Relaxed structures from a DFT study of these cases:
- an O vacancy with added 2 H near the interface of amorphous HfO2 on monolayer WSe2
- an O vacancy near the interface of amorphous HfO2 on monolayer WSe2

They can include metastable forms and reference structures, such as a clean host or a free molecule. Learned potentials proposed many of the starting structures, and made any amorphous part.

A periodic cell (H10Hf50O103Se32W16, charge +2), relaxed in r2SCAN+rVV10:
211
Lattice="13.1978 0 0 0 11.4296 0 0 0 20.1295" pbc="T T T"
Se 6.976 3.55 1.538
Se 10.338 3.549 1.549
Se 2.029 0.666 1.622
Se 5.317 0.705 1.613
Se 8.67 0.686 1.63
Se 11.976 0.686 1.588
Se 0.392 3.535 1.585
Se 3.661 3.509 1.609
Se 2.028 6.412 1.596
Se 5.295 6.409 1.565
Se 8.657 6.432 1.554
Se 11.97 6.402 1.575
Se 0.398 9.26 1.601
Se 3.657 9.301 1.622
Se 7.009 9.283 1.573
Se 10.328 9.264 1.571
W 8.662 2.681 3.213
W 3.662 5.439 3.239
W 6.987 5.459 3.194
W 10.318 5.451 3.219
W 5.338 8.332 3.222
W 8.659 8.338 3.234
W 2.018 2.571 3.276
W 5.349 2.616 3.26
W 11.938 2.588 3.261
W 0.384 5.445 3.254
W 2.039 8.311 3.276
W 11.948 8.293 3.258
W 10.378 11.133 3.262
W 0.394 11.158 3.293
W 3.683 11.178 3.303
W 6.954 11.153 3.258
Se 8.672 0.726 4.763
Se 5.332 6.409 4.84
Se 3.659 3.547 4.91
Se 0.375 3.553 4.933
Se 7.017 3.595 4.88
Se 10.3 3.581 4.913
Se 2.021 6.394 4.913
Se 8.643 6.404 4.856
Se 11.937 6.392 4.926
Se 0.39 9.241 4.949
Se 3.703 9.248 4.941
Se 6.99 9.244 4.912
Se 10.308 9.237 4.937
Se 2.032 0.682 4.97
Se 5.357 0.732 4.96
Se 11.964 0.7 4.958
H 8.625 0.816 6.258
H 5.797 6.708 7.056
O 5.351 3.47 7.211
H 2.793 5.686 7.206
H 8.49 7.025 7.324
H 0.366 0.371 7.541
O 3.52 6.092 7.698
O 0.128 10.874 7.713
O 0.946 2.108 7.763
O 10.976 2.456 7.899
O 6.123 6.329 7.887
Hf 5.781 1.747 8.006
O 8.401 7.724 7.988
O 3.962 0.958 8.213
H 7.885 1.29 8.203
O 2.832 9.399 8.18
O 13.101 5.058 8.485
O 1.049 7.687 8.545
Hf 12.708 3.185 8.619
Hf 4.976 4.741 8.722
O 11.944 8.657 8.915
O 6.049 11.222 8.906
O 10.691 6.397 9.017
Hf 2.365 1.903 9.11
Hf 2.992 7.539 9.116
Hf 0.661 9.67 9.117
O 3.183 3.798 9.16
Hf 10.022 8.257 9.299
O 5.04 8.572 9.319
Hf 4.078 10.475 9.281
Hf 10.067 2.049 9.549
Hf 6.839 7.478 9.477
O 5.826 2.875 9.621
O 8.806 3.753 9.571
Hf 12.744 6.71 9.561
O 8.123 9.207 9.835
O 9.867 11.279 9.762
O 2.106 11.399 9.79
Hf 7.783 11.202 9.901
O 0.845 2.94 10.238
O 6.505 5.44 10.166
O 4.121 6.095 10.194
O 11.844 1.316 10.344
O 11.31 3.621 10.375
Hf 9.917 5.202 10.588
O 1.662 6.25 10.599
O 2.281 9.038 10.612
O 8.786 7.027 10.708
O 8.316 1.519 10.872
O 13.094 10.559 10.945
Hf 7.279 3.387 10.97
Hf 2.356 4.376 11.016
O 3.185 2.089 11.12
O 13.134 8.018 11.199
O 10.488 8.979 11.209
O 4.279 10.768 11.346
O 11.57 6.075 11.387
Hf 11.207 11.06 11.403
O 6.394 7.845 11.566
O 7.073 10.518 11.667
Hf 1.749 11.004 11.841
Hf 12.685 2.636 11.865
Hf 5.23 6.074 11.908
O 8.843 4.343 12.09
Hf 1.727 7.744 12.139
Hf 8.455 8.73 12.076
O 6.317 1.91 12.265
Hf 4.408 1.304 12.438
O 0.891 4.237 12.403
O 3.756 4.7 12.386
O 3.829 7.808 12.447
O 6.324 4.449 12.514
Hf 5.262 9.362 12.604
O 0.786 1.235 12.678
Hf 11.704 7.646 12.67
O 11.258 1.225 12.763
O 9.356 10.669 12.878
Hf 7.633 0.51 13.165
O 1.387 9.505 13.166
O 2.98 0.168 13.378
O 11.807 3.701 13.376
O 9.738 8.029 13.491
O 0.442 7.113 13.617
O 11.897 9.556 13.63
O 5.609 11.297 13.614
O 8.572 2.236 13.739
O 7.135 8.936 13.691
Hf 7.844 4.213 13.917
O 3.705 2.489 13.989
O 7.973 6.214 14.092
O 5.218 6.307 14.066
Hf 0.059 5.056 14.169
O 11.451 6.188 14.16
Hf 10.537 2.405 14.272
Hf 1.898 1.53 14.495
Hf 4.272 4.369 14.451
O 2.655 5.605 14.599
O 4.779 9.003 14.622
Hf 10.227 10.047 14.8
O 0.712 3.129 14.861
Hf 0.341 9.416 15.047
O 6.239 3.864 15.068
O 9.597 4.242 15.131
Hf 6.632 7.532 15.086
O 7.697 11.342 15.114
Hf 9.75 6.481 15.158
O 10.2 0.664 15.317
Hf 3.477 7.294 15.282
O 1.234 11.237 15.457
Hf 5.609 10.731 15.564
O 2.034 8.593 15.802
O 10.175 8.344 15.925
O 11.938 10.326 16.005
O 11.51 2.594 16.118
O 13.156 5.189 16.183
O 7.952 6.853 16.434
O 5.187 7.105 16.411
O 2.308 2.071 16.498
O 4.225 3.994 16.539
O 6.07 1.127 16.64
O 6.667 9.345 16.583
O 4.009 11.058 16.823
Hf 8.317 0.77 16.946
O 8.136 2.851 16.874
Hf 0.246 3.216 16.924
O 12.86 8.023 16.87
Hf 6.202 3.391 17.07
O 10.2 5.825 17.093
O 2.943 6.589 17.099
O 9.623 10.585 17.149
Hf 11.406 0.572 17.151
Hf 10.096 3.716 17.276
Hf 1.95 0.142 17.433
O 0.092 1.184 17.614
Hf 10.822 8.888 17.792
Hf 12.37 6.117 17.935
Hf 1.671 8.011 17.861
O 9.969 1.673 18.01
O 6.458 5.137 18.04
Hf 3.223 3.115 18.102
O 11.899 4.091 18.191
Hf 4.742 6.479 18.237
Hf 8.177 6.43 18.315
Hf 5.091 0.498 18.422
O 1.427 3.764 18.394
O 1.386 9.953 18.352
O 7.326 0.047 18.545
Hf 7.091 9.424 18.534
O 8.872 8.368 18.6
O 5.243 2.575 18.665
O 11.75 10.53 18.703
O 3.128 1.124 18.808
O 9.004 4.569 18.939
O 0.798 6.616 18.913
O 6.466 7.493 18.914
O 3.607 8.084 18.95
H 12.698 10.405 18.909
O 11.25 7.391 18.959
O 3.636 4.974 19.158
H 2.712 5.289 19.241
H 4.111 8.916 19.166
O 5.278 10.092 19.179
H 8.449 3.978 19.465

A periodic cell (H10Hf50O103Se32W16, charge +2), relaxed in r2SCAN+rVV10:
211
Lattice="13.1978 0 0 0 11.4296 0 0 0 20.1295" pbc="T T T"
Se 6.887 3.462 1.525
Se 5.201 6.332 1.543
Se 8.554 6.349 1.533
Se 1.913 0.583 1.59
Se 5.224 0.626 1.589
Se 8.567 0.603 1.554
Se 11.848 0.604 1.582
Se 3.543 3.435 1.568
Se 0.27 3.46 1.559
Se 10.22 3.454 1.551
Se 1.919 6.332 1.585
Se 11.855 6.315 1.572
Se 0.285 9.176 1.582
Se 3.55 9.221 1.598
Se 6.919 9.211 1.564
Se 10.218 9.194 1.57
W 1.9 2.493 3.236
W 5.227 2.543 3.217
W 8.556 2.515 3.199
W 11.833 2.507 3.245
W 0.274 5.359 3.242
W 3.562 5.359 3.212
W 6.89 5.382 3.175
W 10.196 5.365 3.209
W 8.556 8.245 3.219
W 11.842 8.216 3.245
W 5.232 8.257 3.197
W 6.91 11.108 3.228
W 10.202 11.089 3.247
W 1.932 8.235 3.258
W 0.279 11.073 3.268
W 3.573 11.098 3.27
Se 6.916 3.485 4.83
Se 5.234 6.332 4.818
Se 1.922 0.606 4.933
Se 8.548 0.627 4.897
Se 11.833 0.612 4.928
Se 5.268 0.655 4.913
Se 0.266 3.467 4.914
Se 3.534 3.461 4.864
Se 10.177 3.475 4.891
Se 1.922 6.313 4.892
Se 8.533 6.32 4.851
Se 11.822 6.309 4.911
Se 0.28 9.165 4.933
Se 3.602 9.176 4.914
Se 6.89 9.186 4.877
Se 10.192 9.177 4.912
H 5.911 6.703 6.985
O 5.156 3.64 7.113
H 2.864 5.878 7.087
H 8.064 2.076 7.279
H 8.508 7.06 7.311
H 0.411 0.426 7.495
Hf 5.692 1.896 7.738
O 3.528 6.203 7.713
O 0.174 10.942 7.72
O 1.019 2.185 7.759
H 8.032 2.635 7.803
O 6.193 6.353 7.845
O 11.039 2.459 7.942
O 8.433 7.736 8
O 3.981 1.042 8.151
O 2.897 9.515 8.209
O 13.168 5.11 8.517
Hf 12.77 3.24 8.606
O 1.101 7.755 8.564
O 6.281 0.056 8.694
Hf 4.978 4.836 8.706
O 11.982 8.709 8.924
O 10.745 6.435 9.006
Hf 2.409 1.975 9.121
Hf 3.052 7.659 9.105
Hf 0.7 9.737 9.112
O 3.209 3.908 9.219
O 5.213 8.797 9.229
Hf 4.208 10.599 9.211
Hf 10.053 8.281 9.292
O 5.917 2.953 9.409
O 8.895 3.826 9.502
Hf 6.838 7.506 9.456
Hf 10.175 2.077 9.612
Hf 12.778 6.773 9.55
O 2.185 0.046 9.797
O 8.163 9.191 9.849
O 9.888 11.284 9.832
Hf 7.803 11.172 9.94
O 4.397 6.415 10.091
O 0.866 2.938 10.246
O 6.574 5.421 10.159
O 11.893 1.295 10.408
O 11.379 3.633 10.404
O 8.276 1.612 10.53
Hf 9.959 5.233 10.57
O 1.852 6.289 10.605
O 2.312 9.094 10.64
O 8.835 7.026 10.721
Hf 7.291 3.447 10.862
O 13.144 10.562 10.942
O 3.264 2.177 11.117
Hf 2.336 4.368 11.063
O 13.196 8.004 11.206
O 10.527 8.973 11.218
O 4.415 10.836 11.272
O 11.618 6.095 11.372
Hf 11.256 11.029 11.458
O 6.446 7.886 11.56
O 7.124 10.536 11.688
Hf 1.797 11.01 11.823
Hf 12.706 2.627 11.893
Hf 5.301 6.114 11.9
O 8.86 4.32 12.035
Hf 1.787 7.753 12.143
Hf 8.496 8.708 12.086
O 6.413 1.876 12.173
O 3.792 4.8 12.321
Hf 4.486 1.333 12.402
O 0.88 4.257 12.417
O 6.328 4.428 12.489
O 3.884 7.861 12.454
Hf 5.304 9.394 12.614
O 0.839 1.244 12.671
Hf 11.747 7.645 12.673
O 11.293 1.212 12.8
O 9.377 10.675 12.899
Hf 7.666 0.483 13.243
O 1.43 9.524 13.166
O 3.05 0.184 13.327
O 11.822 3.696 13.396
O 9.779 8.032 13.501
O 0.477 7.126 13.62
O 11.926 9.589 13.581
O 5.642 11.325 13.641
O 8.603 2.219 13.699
O 7.164 8.951 13.695
O 3.754 2.528 13.938
Hf 7.874 4.212 13.865
O 5.273 6.327 14.047
O 8.005 6.215 14.066
Hf 0.072 5.067 14.187
O 11.478 6.186 14.154
Hf 10.556 2.402 14.293
Hf 4.336 4.392 14.431
Hf 1.96 1.546 14.478
O 2.707 5.615 14.568
O 4.81 9.018 14.631
Hf 10.27 10.047 14.816
O 0.748 3.126 14.851
O 6.293 3.851 15.048
Hf 0.393 9.445 15.012
O 9.604 4.229 15.112
Hf 6.668 7.541 15.099
Hf 9.774 6.471 15.161
O 7.72 11.323 15.162
O 10.201 0.663 15.335
Hf 3.505 7.303 15.277
O 1.299 11.248 15.428
Hf 5.629 10.723 15.599
O 2.047 8.589 15.792
O 10.217 8.337 15.928
O 11.992 10.353 15.959
O 11.533 2.585 16.122
O 13.181 5.184 16.189
O 7.986 6.834 16.428
O 5.213 7.087 16.398
O 2.359 2.069 16.475
O 4.265 3.999 16.506
O 6.685 9.328 16.605
O 6.097 1.117 16.666
O 4.034 11.055 16.835
O 8.171 2.827 16.882
Hf 0.272 3.204 16.918
O 12.859 8.015 16.903
Hf 8.353 0.753 16.992
Hf 6.237 3.381 17.058
O 10.238 5.8 17.075
O 2.957 6.585 17.078
Hf 11.438 0.556 17.16
O 9.677 10.571 17.154
Hf 10.121 3.704 17.287
Hf 1.985 0.142 17.426
O 0.129 1.176 17.594
Hf 10.845 8.857 17.812
Hf 1.68 8.003 17.853
O 10.006 1.657 18.029
O 6.481 5.128 18.021
Hf 12.391 6.099 17.956
Hf 3.255 3.119 18.084
O 11.927 4.069 18.191
Hf 4.754 6.467 18.23
Hf 8.187 6.417 18.326
O 1.411 9.95 18.329
O 1.453 3.752 18.378
Hf 5.111 0.502 18.454
O 7.349 0.024 18.572
O 8.878 8.355 18.59
Hf 7.088 9.403 18.574
O 5.263 2.587 18.652
O 11.804 10.499 18.679
O 3.147 1.132 18.8
O 9.027 4.563 18.93
O 0.827 6.602 18.91
O 6.473 7.469 18.914
O 3.621 8.076 18.918
H 12.752 10.373 18.888
O 11.243 7.349 18.97
O 3.648 4.967 19.137
H 2.726 5.28 19.245
H 4.117 8.908 19.154
O 5.269 10.078 19.164
H 8.509 3.98 19.501

A periodic cell (H10Hf50O103Se32W16), relaxed in r2SCAN+rVV10:
211
Lattice="13.1978 0 0 0 11.4296 0 0 0 20.1295" pbc="T T T"
Se 8.6 0.631 1.508
Se 11.894 0.635 1.54
Se 5.261 0.65 1.542
Se 0.316 3.48 1.541
Se 6.924 3.474 1.494
Se 10.256 3.47 1.526
Se 5.231 6.345 1.512
Se 11.897 6.326 1.542
Se 8.594 6.366 1.495
Se 0.324 9.192 1.546
Se 6.954 9.233 1.526
Se 10.257 9.204 1.523
Se 1.94 0.617 1.554
Se 3.588 3.451 1.555
Se 1.958 6.341 1.562
Se 3.585 9.226 1.556
W 6.929 5.397 3.132
W 1.945 2.514 3.221
W 8.587 2.533 3.176
W 11.874 2.528 3.218
W 5.275 2.553 3.2
W 0.314 5.376 3.221
W 3.602 5.374 3.193
W 10.233 5.383 3.178
W 11.878 8.233 3.205
W 1.97 8.25 3.223
W 5.268 8.272 3.159
W 8.594 8.263 3.176
W 0.316 11.093 3.229
W 3.604 11.111 3.207
W 6.946 11.133 3.19
W 10.242 11.105 3.184
Se 8.605 0.633 4.847
Se 6.952 3.52 4.815
Se 8.566 6.341 4.814
Se 5.282 6.35 4.79
Se 6.928 9.21 4.836
Se 1.966 0.614 4.898
Se 5.271 0.642 4.852
Se 11.863 0.623 4.887
Se 0.306 3.483 4.894
Se 3.597 3.476 4.861
Se 10.21 3.492 4.863
Se 1.962 6.335 4.869
Se 11.855 6.332 4.88
Se 0.316 9.185 4.893
Se 3.64 9.201 4.872
Se 10.227 9.203 4.865
H 7.08 1.447 6.612
H 5.862 6.704 7.028
H 2.903 5.826 7.069
O 5.258 3.5 7.223
H 8.526 7.092 7.301
H 0.408 0.398 7.502
O 3.553 6.152 7.707
O 0.174 10.907 7.706
O 0.996 2.144 7.763
O 11.042 2.485 7.904
O 6.179 6.35 7.874
Hf 5.857 1.776 7.959
O 8.447 7.767 7.991
O 3.992 0.948 8.183
O 2.874 9.433 8.193
O 13.142 5.095 8.497
H 8.137 1.369 8.608
Hf 12.758 3.218 8.626
O 1.086 7.724 8.553
Hf 5.026 4.761 8.72
O 11.983 8.691 8.923
O 10.731 6.432 9.033
O 6.11 11.297 8.963
Hf 2.434 1.926 9.081
Hf 3.033 7.575 9.114
Hf 0.705 9.709 9.109
O 3.223 3.826 9.183
Hf 10.059 8.296 9.309
O 5.083 8.606 9.314
Hf 4.133 10.53 9.269
Hf 10.084 2.041 9.508
Hf 6.877 7.516 9.467
O 5.962 2.995 9.601
O 8.857 3.749 9.608
Hf 12.783 6.746 9.567
O 9.931 11.271 9.787
O 2.145 11.428 9.788
O 8.165 9.243 9.855
Hf 7.856 11.254 9.935
O 0.891 2.958 10.244
O 6.549 5.54 10.182
O 4.135 6.117 10.204
O 11.864 1.337 10.362
O 11.362 3.651 10.374
Hf 9.965 5.22 10.596
O 1.68 6.278 10.612
O 2.301 9.069 10.627
O 8.835 7.061 10.719
O 13.131 10.588 10.943
Hf 7.346 3.362 11
Hf 2.393 4.409 11.007
O 8.427 1.495 11.078
O 3.231 2.092 11.109
O 13.16 8.047 11.212
O 10.531 8.999 11.226
O 4.311 10.791 11.348
O 11.612 6.095 11.403
Hf 11.246 11.087 11.42
O 6.426 7.885 11.573
O 7.099 10.532 11.696
Hf 1.784 11.025 11.83
Hf 12.711 2.667 11.855
Hf 5.279 6.1 11.89
O 8.904 4.386 12.117
Hf 1.757 7.773 12.142
Hf 8.483 8.756 12.078
O 6.327 1.929 12.261
Hf 4.429 1.316 12.438
O 0.923 4.264 12.403
O 3.806 4.71 12.375
O 6.377 4.469 12.502
O 3.858 7.837 12.459
Hf 5.303 9.393 12.606
O 0.822 1.262 12.67
Hf 11.731 7.675 12.671
O 11.306 1.249 12.791
O 9.395 10.69 12.888
Hf 7.673 0.55 13.145
O 1.409 9.533 13.168
O 3.006 0.181 13.383
O 11.831 3.734 13.371
O 9.772 8.059 13.503
O 0.47 7.145 13.627
O 11.924 9.587 13.634
O 5.644 11.326 13.625
O 7.172 8.955 13.705
O 8.585 2.279 13.784
Hf 7.878 4.256 13.922
O 3.724 2.51 13.987
O 5.258 6.33 14.057
O 8.008 6.255 14.092
Hf 0.086 5.081 14.156
O 11.481 6.217 14.168
Hf 10.562 2.434 14.269
Hf 4.3 4.393 14.434
Hf 1.919 1.549 14.483
O 2.686 5.63 14.573
O 4.817 9.028 14.626
Hf 10.247 10.077 14.799
O 0.735 3.152 14.85
Hf 0.362 9.432 15.046
O 6.262 3.897 15.061
O 9.631 4.284 15.14
Hf 6.666 7.557 15.094
O 7.738 11.36 15.116
Hf 9.782 6.514 15.162
O 10.221 0.693 15.322
Hf 3.514 7.319 15.258
O 1.252 11.261 15.451
Hf 5.654 10.752 15.566
O 2.077 8.624 15.78
O 10.19 8.378 15.933
O 11.958 10.355 16.004
O 11.538 2.619 16.11
O 13.191 5.21 16.172
O 7.978 6.851 16.441
O 5.211 7.119 16.402
O 2.324 2.096 16.49
O 4.244 4.009 16.527
O 6.098 1.156 16.633
O 6.705 9.355 16.584
O 12.9 8.047 16.83
O 4.038 11.091 16.809
Hf 8.34 0.799 16.937
O 8.159 2.879 16.863
Hf 0.274 3.236 16.911
Hf 6.222 3.411 17.06
O 10.245 5.858 17.093
O 2.964 6.601 17.068
Hf 11.429 0.599 17.151
O 9.646 10.62 17.162
Hf 10.122 3.748 17.267
Hf 1.977 0.164 17.42
O 0.116 1.207 17.607
Hf 1.701 8.03 17.83
Hf 10.833 8.919 17.797
Hf 12.396 6.14 17.915
O 9.994 1.707 18.003
O 6.471 5.152 18.037
Hf 3.243 3.136 18.098
O 11.928 4.116 18.176
Hf 4.755 6.493 18.225
Hf 8.183 6.445 18.331
O 1.411 9.971 18.326
Hf 5.114 0.521 18.426
O 1.445 3.782 18.385
O 7.337 0.066 18.531
Hf 7.109 9.443 18.548
O 8.893 8.382 18.59
O 5.259 2.601 18.651
O 11.773 10.557 18.696
O 3.148 1.144 18.795
O 9.025 4.586 18.916
O 0.83 6.635 18.878
O 11.302 7.431 18.945
O 6.478 7.51 18.896
O 3.63 8.112 18.895
H 12.715 10.432 18.924
O 3.642 4.995 19.133
H 4.137 8.943 19.122
O 5.28 10.097 19.134
H 2.719 5.308 19.232
H 8.508 3.996 19.482

A periodic cell (H10Hf50O103Se32W16, charge +2), relaxed in r2SCAN+rVV10:
211
Lattice="13.1978 0 0 0 11.4296 0 0 0 20.1295" pbc="T T T"
Se 8.644 0.62 1.544
Se 6.959 3.478 1.528
Se 8.632 6.37 1.528
Se 2.003 0.608 1.613
Se 5.301 0.646 1.602
Se 11.94 0.621 1.58
Se 0.371 3.478 1.567
Se 3.634 3.45 1.592
Se 10.305 3.476 1.552
Se 5.277 6.346 1.553
Se 11.943 6.34 1.565
Se 2.005 6.352 1.595
Se 0.374 9.199 1.587
Se 3.633 9.243 1.61
Se 6.992 9.231 1.562
Se 10.299 9.212 1.565
W 8.628 2.529 3.19
W 11.93 2.524 3.239
W 5.319 2.559 3.241
W 0.355 5.38 3.246
W 3.645 5.374 3.228
W 6.976 5.396 3.177
W 10.281 5.401 3.203
W 11.925 8.238 3.243
W 5.314 8.275 3.204
W 8.635 8.266 3.214
W 6.993 11.127 3.23
W 10.28 11.111 3.239
W 1.993 2.517 3.263
W 2.016 8.256 3.267
W 0.365 11.092 3.277
W 3.662 11.116 3.288
Se 7.01 3.508 4.847
Se 5.322 6.35 4.825
Se 8.615 6.345 4.848
Se 8.632 0.65 4.894
Se 11.912 0.629 4.922
Se 5.36 0.667 4.93
Se 0.348 3.491 4.923
Se 3.639 3.483 4.898
Se 10.256 3.497 4.855
Se 2 6.333 4.898
Se 11.903 6.336 4.911
Se 0.361 9.183 4.937
Se 3.688 9.191 4.927
Se 6.975 9.206 4.878
Se 10.271 9.2 4.906
Se 2.007 0.622 4.952
H 10.519 2.772 7.044
H 2.911 5.802 7.048
H 5.85 6.672 7.038
O 5.343 3.463 7.207
H 8.493 7.054 7.292
H 0.397 0.363 7.497
O 3.546 6.104 7.714
O 0.145 10.879 7.705
O 0.959 2.12 7.792
O 10.919 2.437 7.866
O 6.16 6.312 7.885
Hf 5.833 1.739 7.959
O 8.418 7.725 7.987
O 4.009 0.964 8.219
O 2.843 9.395 8.19
H 7.948 1.337 8.383
O 1.058 7.68 8.547
O 13.124 5.016 8.561
Hf 12.756 3.162 8.699
Hf 4.994 4.731 8.713
O 11.961 8.662 8.923
O 6.082 11.208 8.878
O 10.716 6.394 9.025
Hf 2.416 1.897 9.109
Hf 3.002 7.531 9.121
Hf 0.69 9.677 9.099
O 3.206 3.793 9.178
Hf 10.038 8.255 9.286
O 5.056 8.565 9.32
Hf 4.109 10.469 9.273
Hf 6.855 7.474 9.468
O 5.87 2.861 9.594
O 8.821 3.75 9.578
Hf 12.761 6.724 9.583
Hf 10.009 2.027 9.677
O 8.139 9.215 9.831
O 9.878 11.29 9.804
O 2.132 11.395 9.774
Hf 7.786 11.198 9.909
O 6.513 5.436 10.17
O 4.123 6.078 10.199
O 11.873 1.336 10.263
O 0.877 2.935 10.26
O 11.296 3.61 10.386
Hf 9.922 5.217 10.606
O 1.67 6.261 10.608
O 2.283 9.04 10.621
O 8.793 7.03 10.698
O 8.376 1.531 10.936
O 13.118 10.568 10.926
Hf 7.268 3.397 10.978
Hf 2.379 4.396 11.016
O 3.199 2.062 11.118
O 13.136 8.013 11.213
O 10.498 8.98 11.203
O 4.29 10.763 11.342
O 11.575 6.07 11.401
Hf 11.24 11.037 11.401
O 6.408 7.844 11.564
O 7.073 10.524 11.67
Hf 1.779 11.003 11.83
Hf 12.713 2.636 11.882
Hf 5.237 6.078 11.913
O 8.851 4.338 12.096
Hf 8.464 8.731 12.077
O 6.33 1.903 12.246
Hf 1.737 7.755 12.151
Hf 4.423 1.301 12.447
O 0.905 4.246 12.401
O 3.77 4.692 12.39
O 3.841 7.807 12.442
O 6.334 4.449 12.513
Hf 5.276 9.361 12.611
O 0.786 1.224 12.682
O 11.23 1.258 12.685
Hf 11.71 7.645 12.687
O 9.357 10.656 12.877
Hf 7.651 0.506 13.177
O 1.397 9.516 13.159
O 2.992 0.164 13.378
O 11.837 3.695 13.385
O 9.744 8.013 13.481
O 0.446 7.146 13.643
O 11.896 9.573 13.609
O 5.623 11.299 13.623
O 7.145 8.929 13.692
O 8.57 2.235 13.753
Hf 7.841 4.207 13.929
O 3.713 2.486 13.99
O 7.975 6.207 14.096
O 5.217 6.3 14.07
Hf 0.091 5.065 14.184
O 11.467 6.18 14.166
Hf 10.542 2.414 14.261
Hf 1.908 1.52 14.506
Hf 4.262 4.368 14.465
O 2.635 5.612 14.582
O 4.786 8.999 14.622
Hf 10.22 10.041 14.805
O 0.733 3.128 14.86
Hf 0.346 9.398 15.043
O 6.23 3.853 15.065
O 9.605 4.233 15.122
Hf 6.64 7.529 15.1
O 7.72 11.337 15.121
Hf 9.758 6.466 15.161
O 10.269 0.651 15.257
Hf 3.48 7.292 15.286
O 1.234 11.226 15.453
Hf 5.616 10.723 15.577
O 2.046 8.596 15.801
O 10.18 8.326 15.919
O 11.947 10.289 16.009
O 11.514 2.595 16.108
O 13.169 5.181 16.189
O 7.958 6.834 16.438
O 5.189 7.098 16.413
O 2.319 2.057 16.498
O 4.22 3.991 16.543
O 6.075 1.109 16.65
O 6.673 9.335 16.59
O 4.011 11.049 16.822
O 8.134 2.841 16.866
Hf 0.249 3.205 16.925
O 12.871 8 16.865
Hf 8.309 0.758 16.968
Hf 11.415 0.562 17.12
Hf 6.202 3.384 17.074
O 10.21 5.807 17.085
O 2.942 6.575 17.09
O 9.633 10.582 17.088
Hf 10.098 3.705 17.276
Hf 1.953 0.125 17.433
O 0.095 1.172 17.599
Hf 10.827 8.879 17.784
Hf 12.374 6.103 17.942
Hf 1.672 7.998 17.862
O 9.972 1.652 17.987
O 6.46 5.126 18.035
Hf 3.222 3.104 18.112
O 11.902 4.074 18.186
Hf 4.74 6.462 18.24
Hf 8.18 6.42 18.327
O 1.387 9.939 18.347
Hf 5.086 0.487 18.438
O 1.424 3.748 18.396
O 7.33 0.029 18.556
O 8.873 8.367 18.579
Hf 7.079 9.404 18.558
O 5.241 2.567 18.66
O 11.724 10.534 18.691
O 3.126 1.111 18.808
O 9.009 4.556 18.93
O 0.803 6.602 18.913
O 11.249 7.382 18.947
O 6.467 7.474 18.913
O 3.607 8.068 18.936
H 12.659 10.422 18.947
O 3.631 4.961 19.154
H 4.107 8.901 19.162
O 5.261 10.073 19.165
H 2.711 5.279 19.258
H 8.482 3.976 19.496
